Relaxed structures: Fm-3m NaI(110) on R3c BiAlO3(11-20)

3 cells of NaI(110) on 2 of BiAlO3(11-20), with [1-1-2] along [2-201]; the film is strained by −2.2% and −3.2% in the plane and +2.2% along its normal. The learned potential PET-MAD placed the film on the substrate, for up to three pairs of terminations. DFT then relaxed up to 6 Å on each side of the interface, with the rest of the substrate held and the rest of the film rigid, and the same atoms of each slab alone.

The interface (28 Al, 28 Bi, 24 I, 24 Na and 84 O atoms), relaxed in r2SCAN+rVV10:
188
Lattice="0.0728 7.5934 0 -10.7756 0 0 0 0 50.4" pbc="T T F"
O -6.6 2.322 6.753
O -1.212 2.322 6.753
O -6.362 5.783 6.916
O -0.974 5.783 6.916
Bi -5.538 3.905 7.65
Bi -0.15 3.905 7.65
Bi -5.542 0.099 7.827
Bi -0.154 0.099 7.827
O -7.725 0.223 7.815
O -2.337 0.223 7.815
Al -7.655 2.039 8.215
Al -2.267 2.039 8.215
Al -7.65 5.962 8.254
Al -2.262 5.962 8.254
O -7.6 4.07 8.36
O -2.212 4.07 8.36
O -6.21 1.868 9.294
O -0.823 1.868 9.294
O -9.107 6.189 9.272
O -3.719 6.189 9.272
O -8.938 2.037 9.47
O -3.55 2.037 9.47
O -6.343 6.305 9.479
O -0.955 6.305 9.479
O -10.29 4.061 10.481
O -4.903 4.061 10.481
Al -10.466 2.127 10.69
Al -5.079 2.127 10.69
Al -10.407 5.93 10.695
Al -5.02 5.93 10.695
Bi -8.056 0.138 10.783
Bi -2.668 0.138 10.783
Bi -8.051 3.9 10.779
Bi -2.663 3.9 10.779
O -10.279 0.266 11.027
O -4.892 0.266 11.027
O -8.844 5.84 11.902
O -3.456 5.84 11.902
O -6.387 2.368 12.014
O -0.999 2.368 12.014
O -9.074 2.361 12.099
O -3.686 2.361 12.099
O -6.157 5.865 12.209
O -0.769 5.865 12.209
O -7.623 0.262 13.184
O -2.235 0.262 13.184
Bi -10.713 0.044 13.398
Bi -5.325 0.044 13.398
Al -7.752 2.116 13.398
Al -2.364 2.116 13.398
Bi -10.676 3.841 13.398
Bi -5.289 3.841 13.398
Al -7.716 5.913 13.398
Al -2.328 5.913 13.398
O -7.587 4.058 13.612
O -2.199 4.058 13.612
O -6.194 2.068 14.586
O -0.806 2.068 14.586
O -9.063 6.168 14.671
O -3.676 6.168 14.671
O -6.37 6.168 14.8
O -0.982 6.168 14.8
O -8.887 2.068 14.885
O -3.5 2.068 14.885
O -10.28 4.058 15.859
O -4.893 4.058 15.859
Bi -8.019 0.044 16.073
Bi -2.631 0.044 16.073
Al -10.446 2.116 16.073
Al -5.058 2.116 16.073
Bi -7.983 3.841 16.073
Bi -2.595 3.841 16.073
Al -10.41 5.913 16.073
Al -5.022 5.913 16.073
O -10.317 0.262 16.287
O -4.929 0.262 16.287
O -6.406 2.372 17.346
O -1.018 2.372 17.346
O -8.851 5.865 17.262
O -3.463 5.865 17.262
O -9.1 2.372 17.476
O -3.712 2.372 17.476
O -6.157 5.865 17.56
O -0.769 5.865 17.56
O -7.623 0.262 18.535
O -2.235 0.262 18.535
Bi -10.713 0.044 18.749
Bi -5.325 0.044 18.749
Al -7.752 2.116 18.749
Al -2.364 2.116 18.749
Bi -10.676 3.841 18.749
Bi -5.289 3.841 18.749
Al -7.716 5.913 18.749
Al -2.328 5.913 18.749
O -7.587 4.058 18.963
O -2.199 4.058 18.963
O -6.178 2.056 19.926
O -0.794 2.074 19.943
O -9.014 6.123 20.095
O -3.619 6.122 20.074
O -6.324 6.17 20.117
O -0.933 6.157 20.078
O -8.864 2.087 20.232
O -3.478 2.062 20.279
O -10.33 4.051 21.206
O -4.839 4.054 21.152
Bi -8.053 0.149 21.436
Bi -2.694 0.062 21.428
Al -5.057 2.096 21.422
Bi -8.063 3.872 21.386
Bi -2.648 3.937 21.369
Al -10.422 5.89 21.391
Al -10.491 2.178 21.504
Al -5.066 5.941 21.468
O -10.283 0.287 21.592
O -4.934 0.26 21.646
O -6.395 2.536 22.623
O -3.557 5.78 22.679
O -0.89 6.059 22.695
O -1.008 2.126 22.795
O -9.06 2.306 22.78
O -6.259 5.661 22.834
O -9.035 5.952 22.812
O -3.805 2.431 22.941
O -7.635 0.336 23.804
Bi -0.028 0.078 23.872
O -2.431 0.214 23.895
Al -2.213 5.915 23.916
Al -2.353 2.082 23.974
Al -7.685 2.183 23.96
Al -7.675 5.762 23.96
Bi -5.344 3.833 24.067
O -2.279 4.11 24.276
O -7.703 3.982 24.371
Bi -5.612 0.034 24.656
O -6.212 2.059 25.19
O -0.958 6.111 25.274
Bi -0.445 3.886 25.367
O -6.811 6.136 25.484
O -1.663 2.051 25.643
Na -7.289 4.41 26.892
Na -1.145 0.032 26.957
I -9.021 1.622 27.093
Na -3.089 2.336 27.49
I -4.35 7.171 27.532
I -1.178 4.58 28.139
Na -6.797 0.649 29.492
I -5.098 3.295 29.593
I -8.442 5.711 29.685
Na -10.077 3.033 29.887
I -1.403 0.752 29.97
Na -3.225 5.794 30.106
I -8.465 1.897 32.135
Na -3.248 2.008 32.106
Na -6.768 4.511 32.068
Na -10.241 6.966 32.067
I -1.329 4.468 32.18
I -4.992 7.071 32.151
Na -6.773 0.689 34.451
I -1.385 0.689 34.451
Na -10.34 3.221 34.451
I -4.952 3.221 34.451
I -8.52 5.752 34.451
Na -3.132 5.752 34.451
I -8.556 1.955 36.757
Na -3.169 1.955 36.757
Na -6.736 4.486 36.757
I -1.349 4.486 36.757
Na -10.304 7.017 36.757
I -4.916 7.017 36.757
Na -6.773 0.689 39.062
I -1.385 0.689 39.062
Na -10.34 3.221 39.062
I -4.952 3.221 39.062
I -8.52 5.752 39.062
Na -3.132 5.752 39.062
I -8.556 1.962 41.317
I -1.348 4.493 41.317
I -4.916 7.024 41.317
Na -3.162 1.958 41.459
Na -6.73 4.49 41.459
Na -10.297 7.021 41.459
Na -6.776 0.698 43.45
Na -10.343 3.229 43.45
Na -3.135 5.76 43.45
I -1.382 0.693 43.729
I -4.95 3.224 43.729
I -8.517 5.755 43.729

The strained slab of Fm-3m NaI(110) alone (24 I and 24 Na atoms), relaxed in r2SCAN+rVV10:
48
Lattice="0.0728 7.5934 0 -10.7756 0 0 0 0 30.24" pbc="T T F"
I -5.214 0.097 7
I -8.782 2.628 7
I -1.574 5.159 7
Na -10.609 0.1 7.306
Na -3.401 2.631 7.306
Na -6.968 5.163 7.306
Na -6.996 1.361 9.26
Na -10.564 3.893 9.26
Na -3.356 6.424 9.26
I -1.613 1.365 9.441
I -5.181 3.896 9.441
I -8.748 6.427 9.441
Na -10.605 0.094 11.718
I -5.216 0.094 11.65
I -8.783 2.625 11.65
Na -3.397 2.625 11.718
Na -6.965 5.156 11.718
I -1.575 5.157 11.65
Na -6.999 1.358 13.963
I -1.611 1.358 13.963
Na -10.567 3.889 13.963
I -5.179 3.889 13.963
I -8.747 6.42 13.963
Na -3.359 6.42 13.963
Na -10.603 0.092 16.268
I -5.215 0.092 16.268
I -8.783 2.623 16.268
Na -3.395 2.623 16.268
Na -6.963 5.154 16.268
I -1.575 5.154 16.268
Na -6.999 1.358 18.574
I -1.611 1.358 18.574
Na -10.567 3.889 18.574
I -5.179 3.889 18.574
I -8.747 6.42 18.574
Na -3.359 6.42 18.574
I -5.215 0.099 20.828
I -8.783 2.63 20.828
I -1.575 5.161 20.828
Na -10.597 0.096 20.971
Na -3.389 2.627 20.971
Na -6.956 5.158 20.971
Na -7.002 1.366 22.962
Na -10.57 3.897 22.962
Na -3.362 6.428 22.962
I -1.608 1.361 23.241
I -5.176 3.892 23.241
I -8.744 6.423 23.241

The interface (28 Al, 28 Bi, 24 I, 24 Na and 84 O atoms), relaxed in r2SCAN+rVV10:
188
Lattice="0.0728 7.5934 0 -10.7756 0 0 0 0 50.4" pbc="T T F"
O -8.687 2.393 6.827
O -3.3 2.393 6.827
O -9.256 5.845 7.008
O -3.868 5.845 7.008
Bi -9.886 3.89 7.617
Bi -4.498 3.89 7.617
O -7.458 0.109 7.683
O -2.07 0.109 7.683
Bi -10.605 0.002 8.066
Bi -5.217 0.002 8.066
Al -7.76 1.836 8.213
Al -2.372 1.836 8.213
Al -7.878 6.042 8.263
Al -2.491 6.042 8.263
O -7.944 4.226 8.529
O -2.556 4.226 8.529
O -6.248 1.928 9.207
O -0.86 1.928 9.207
O -6.259 6.167 9.33
O -0.872 6.167 9.33
O -9.077 6.447 9.536
O -3.689 6.447 9.536
O -8.953 1.906 9.581
O -3.565 1.906 9.581
O -10.22 4.067 10.525
O -4.832 4.067 10.525
Al -10.52 2.152 10.697
Al -5.133 2.152 10.697
Bi -8.012 3.925 10.829
Bi -2.624 3.925 10.829
Al -10.436 5.932 10.781
Al -5.048 5.932 10.781
Bi -8.094 0.223 10.966
Bi -2.706 0.223 10.966
O -10.375 0.295 11.132
O -4.987 0.295 11.132
O -8.861 5.855 12.02
O -3.473 5.855 12.02
O -6.376 2.397 12.073
O -0.988 2.397 12.073
O -9.05 2.326 12.172
O -3.662 2.326 12.172
O -6.157 5.865 12.299
O -0.769 5.865 12.299
O -7.623 0.262 13.274
O -2.235 0.262 13.274
Bi -10.713 0.044 13.488
Bi -5.325 0.044 13.488
Al -7.752 2.116 13.488
Al -2.364 2.116 13.488
Bi -10.676 3.841 13.488
Bi -5.289 3.841 13.488
Al -7.716 5.913 13.488
Al -2.328 5.913 13.488
O -7.587 4.058 13.702
O -2.199 4.058 13.702
O -6.194 2.068 14.677
O -0.806 2.068 14.677
O -9.063 6.168 14.761
O -3.676 6.168 14.761
O -6.37 6.168 14.89
O -0.982 6.168 14.89
O -8.887 2.068 14.975
O -3.5 2.068 14.975
O -10.28 4.058 15.95
O -4.893 4.058 15.95
Bi -8.019 0.044 16.163
Bi -2.631 0.044 16.163
Al -10.446 2.116 16.163
Al -5.058 2.116 16.163
Bi -7.983 3.841 16.163
Bi -2.595 3.841 16.163
Al -10.41 5.913 16.163
Al -5.022 5.913 16.163
O -10.317 0.262 16.378
O -4.929 0.262 16.378
O -6.406 2.372 17.437
O -1.018 2.372 17.437
O -8.851 5.865 17.352
O -3.463 5.865 17.352
O -9.1 2.372 17.566
O -3.712 2.372 17.566
O -6.157 5.865 17.651
O -0.769 5.865 17.651
O -7.623 0.262 18.625
O -2.235 0.262 18.625
Bi -10.713 0.044 18.839
Bi -5.325 0.044 18.839
Al -7.752 2.116 18.839
Al -2.364 2.116 18.839
Bi -10.676 3.841 18.839
Bi -5.289 3.841 18.839
Al -7.716 5.913 18.839
Al -2.328 5.913 18.839
O -7.587 4.058 19.053
O -2.199 4.058 19.053
O -6.22 2.053 20.087
O -0.837 2.053 20.075
O -9.053 6.149 20.105
O -3.659 6.149 20.126
O -8.926 2.053 20.287
O -3.521 2.059 20.302
O -6.358 6.192 20.265
O -0.961 6.163 20.259
O -4.923 4.083 21.208
O -10.295 4.061 21.263
Bi -2.641 0.177 21.449
Bi -8.027 3.941 21.402
Bi -2.646 3.975 21.396
Bi -8.06 0.119 21.488
Al -10.46 2.103 21.566
Al -5.072 2.139 21.572
Al -10.428 5.955 21.577
Al -5.058 5.955 21.586
O -10.264 0.251 21.768
O -4.857 0.278 21.793
O -8.846 5.689 22.632
O -3.5 5.719 22.714
O -9.031 2.49 22.842
O -3.696 2.617 22.812
O -0.918 2.398 22.972
O -6.244 2.382 23.061
O -6.154 5.696 23.106
O -0.743 5.721 23.131
O -2.506 0.382 23.738
O -7.865 0.203 23.842
Al -7.765 2.204 24.089
Al -2.509 2.224 24.109
Al -7.765 5.838 24.086
Al -2.323 5.801 24.065
Bi -10.666 3.96 24.158
Bi -5.197 3.974 24.256
Bi -4.602 0.115 24.575
O -2.061 4.005 24.567
O -7.383 4.035 24.65
Bi -9.909 0.304 24.847
O -9.097 5.969 25.338
O -3.876 1.953 25.362
O -8.72 1.938 25.549
O -3.227 6.31 25.484
Na -8.465 4.041 26.794
I -6.509 6.895 27.146
I -0.657 1.642 27.258
Na -2.187 6.657 27.495
Na -4.842 1.714 27.593
I -3.615 4.214 27.965
I -10.591 5.476 29.436
Na -8.995 0.452 29.464
I -7.21 2.933 29.564
Na -5.397 5.525 29.915
I -3.544 0.405 30.025
Na -1.752 3.014 29.966
I -10.681 1.685 32.036
Na -8.929 4.237 31.955
I -7.188 6.795 32.037
Na -5.418 1.742 32.082
Na -1.599 6.696 32.056
I -3.546 4.246 32.204
Na -8.96 0.439 34.398
I -3.573 0.439 34.398
I -7.14 2.97 34.398
Na -1.753 2.97 34.398
I -10.708 5.502 34.398
Na -5.32 5.502 34.398
I -10.744 1.705 36.704
Na -5.357 1.705 36.704
Na -8.924 4.236 36.704
I -3.536 4.236 36.704
I -7.104 6.767 36.704
Na -1.716 6.767 36.704
Na -8.96 0.439 39.009
I -3.573 0.439 39.009
I -7.14 2.97 39.009
Na -1.753 2.97 39.009
I -10.708 5.502 39.009
Na -5.32 5.502 39.009
I -10.744 1.711 41.264
I -3.536 4.242 41.264
I -7.103 6.774 41.264
Na -5.35 1.708 41.406
Na -8.918 4.239 41.406
Na -1.709 6.771 41.406
Na -8.964 0.447 43.397
Na -1.756 2.978 43.397
Na -5.323 5.51 43.397
I -3.57 0.442 43.676
I -7.137 2.973 43.676
I -10.705 5.505 43.676

The interface (28 Al, 28 Bi, 24 I, 24 Na and 84 O atoms), relaxed in r2SCAN+rVV10:
188
Lattice="0.0728 7.5934 0 -10.7756 0 0 0 0 50.4" pbc="T T F"
O -6.263 5.861 6.856
O -0.875 5.861 6.856
O -9.549 2.212 7.011
O -4.161 2.212 7.011
O -7.594 0.384 7.728
O -2.206 0.384 7.728
Bi -5.444 0.047 7.758
Bi -0.056 0.047 7.758
Bi -10.579 3.829 7.976
Bi -5.191 3.829 7.976
Al -8.064 2.104 8.05
Al -2.676 2.104 8.05
O -7.77 3.985 8.071
O -2.383 3.985 8.071
Al -7.569 5.832 8.097
Al -2.182 5.832 8.097
O -6.21 2.132 9.091
O -0.822 2.132 9.091
O -9.052 6.189 9.136
O -3.665 6.189 9.136
O -6.391 6.183 9.454
O -1.003 6.183 9.454
O -8.891 2.035 9.637
O -3.503 2.035 9.637
O -10.261 4.073 10.404
O -4.873 4.073 10.404
Al -10.481 2.102 10.641
Al -5.094 2.102 10.641
Bi -8.012 0.033 10.65
Bi -2.624 0.033 10.65
Bi -7.989 3.825 10.721
Bi -2.601 3.825 10.721
Al -10.412 5.932 10.652
Al -5.024 5.932 10.652
O -10.33 0.254 10.9
O -4.942 0.254 10.9
O -8.849 5.852 11.831
O -3.461 5.852 11.831
O -6.426 2.374 11.92
O -1.038 2.374 11.92
O -9.129 2.416 12.118
O -3.741 2.416 12.118
O -6.157 5.865 12.157
O -0.769 5.865 12.157
O -7.623 0.262 13.131
O -2.235 0.262 13.131
Bi -10.713 0.044 13.345
Bi -5.325 0.044 13.345
Al -7.752 2.116 13.345
Al -2.364 2.116 13.345
Bi -10.676 3.841 13.345
Bi -5.289 3.841 13.345
Al -7.716 5.913 13.345
Al -2.328 5.913 13.345
O -7.587 4.058 13.559
O -2.199 4.058 13.559
O -6.194 2.068 14.534
O -0.806 2.068 14.534
O -9.063 6.168 14.618
O -3.676 6.168 14.618
O -6.37 6.168 14.748
O -0.982 6.168 14.748
O -8.887 2.068 14.832
O -3.5 2.068 14.832
O -10.28 4.058 15.807
O -4.893 4.058 15.807
Bi -8.019 0.044 16.021
Bi -2.631 0.044 16.021
Al -10.446 2.116 16.021
Al -5.058 2.116 16.021
Bi -7.983 3.841 16.021
Bi -2.595 3.841 16.021
Al -10.41 5.913 16.021
Al -5.022 5.913 16.021
O -10.317 0.262 16.235
O -4.929 0.262 16.235
O -8.851 5.865 17.209
O -3.463 5.865 17.209
O -6.406 2.372 17.294
O -1.018 2.372 17.294
O -9.1 2.372 17.423
O -3.712 2.372 17.423
O -6.157 5.865 17.508
O -0.769 5.865 17.508
O -7.623 0.262 18.483
O -2.235 0.262 18.483
Bi -10.713 0.044 18.697
Bi -5.325 0.044 18.697
Al -7.752 2.116 18.697
Al -2.364 2.116 18.697
Bi -10.676 3.841 18.697
Bi -5.289 3.841 18.697
Al -7.716 5.913 18.697
Al -2.328 5.913 18.697
O -7.587 4.058 18.91
O -2.199 4.058 18.91
O -0.765 2.047 19.872
O -6.197 2.064 19.887
O -3.715 6.22 19.876
O -9.025 6.18 20.038
O -6.383 6.162 20.112
O -0.971 6.201 20.144
O -8.867 2.049 20.247
O -3.499 2.02 20.165
O -4.85 4.028 21.06
O -10.313 4.095 21.119
Bi -7.981 0.007 21.344
Bi -2.699 0.124 21.277
Bi -8.018 3.93 21.336
Al -4.983 5.891 21.332
Al -5.107 2.118 21.44
Al -10.447 2.165 21.421
Bi -2.598 3.807 21.37
Al -10.445 5.91 21.48
O -4.939 0.25 21.6
O -10.245 0.253 21.705
O -3.378 5.803 22.3
O -1.061 2.187 22.587
O -6.487 2.427 22.626
O -8.794 5.829 22.664
O -3.75 2.37 22.803
O -6.018 5.71 22.845
O -9.232 2.562 22.863
O -0.744 5.925 23.053
Al -7.806 2.136 23.801
Al -2.528 5.883 23.846
O -2.378 0.183 23.935
Al -2.323 2.115 23.862
Bi -0.059 0.203 23.988
O -7.901 0.404 24.021
O -2.184 4.088 24.1
Bi -5.519 4.16 24.289
Al -8.174 6.257 24.339
Bi -5.289 7.4 24.392
Bi -0.109 3.898 24.713
O -7.484 3.437 24.906
O -3.969 5.876 24.921
O -1.22 2.074 25.305
O -6.674 5.926 25.276
O -9.637 6.194 25.301
Na -7.319 4.669 27.075
Na -2.325 2.282 27.235
I -5.038 0.846 27.295
I -1.571 5.25 27.305
Na -10.055 7.156 27.306
I -9.24 2.398 27.494
I -5.198 4.019 29.586
Na -3.496 6.534 29.614
Na -7.065 1.46 29.683
I -8.609 6.312 29.735
Na -10.637 3.897 29.816
I -1.581 1.258 29.914
I -5.254 0.144 32.009
Na -3.451 2.667 31.971
Na -6.882 5.123 32.028
I -1.623 5.175 32.018
Na -10.538 0.041 32.061
I -8.78 2.63 32.054
Na -6.998 1.364 34.348
I -1.611 1.364 34.348
Na -10.566 3.895 34.348
I -5.178 3.895 34.348
I -8.746 6.427 34.348
Na -3.358 6.427 34.348
Na -10.602 0.099 36.654
I -5.215 0.099 36.654
I -8.782 2.63 36.654
Na -3.394 2.63 36.654
Na -6.962 5.161 36.654
I -1.574 5.161 36.654
Na -6.998 1.364 38.959
I -1.611 1.364 38.959
Na -10.566 3.895 38.959
I -5.178 3.895 38.959
I -8.746 6.427 38.959
Na -3.358 6.427 38.959
I -5.214 0.105 41.214
I -8.782 2.636 41.214
I -1.574 5.168 41.214
Na -10.596 0.102 41.356
Na -3.388 2.633 41.356
Na -6.956 5.165 41.356
Na -7.002 1.373 43.348
Na -10.569 3.904 43.348
Na -3.361 6.435 43.348
I -1.608 1.367 43.626
I -5.175 3.898 43.626
I -8.743 6.43 43.626
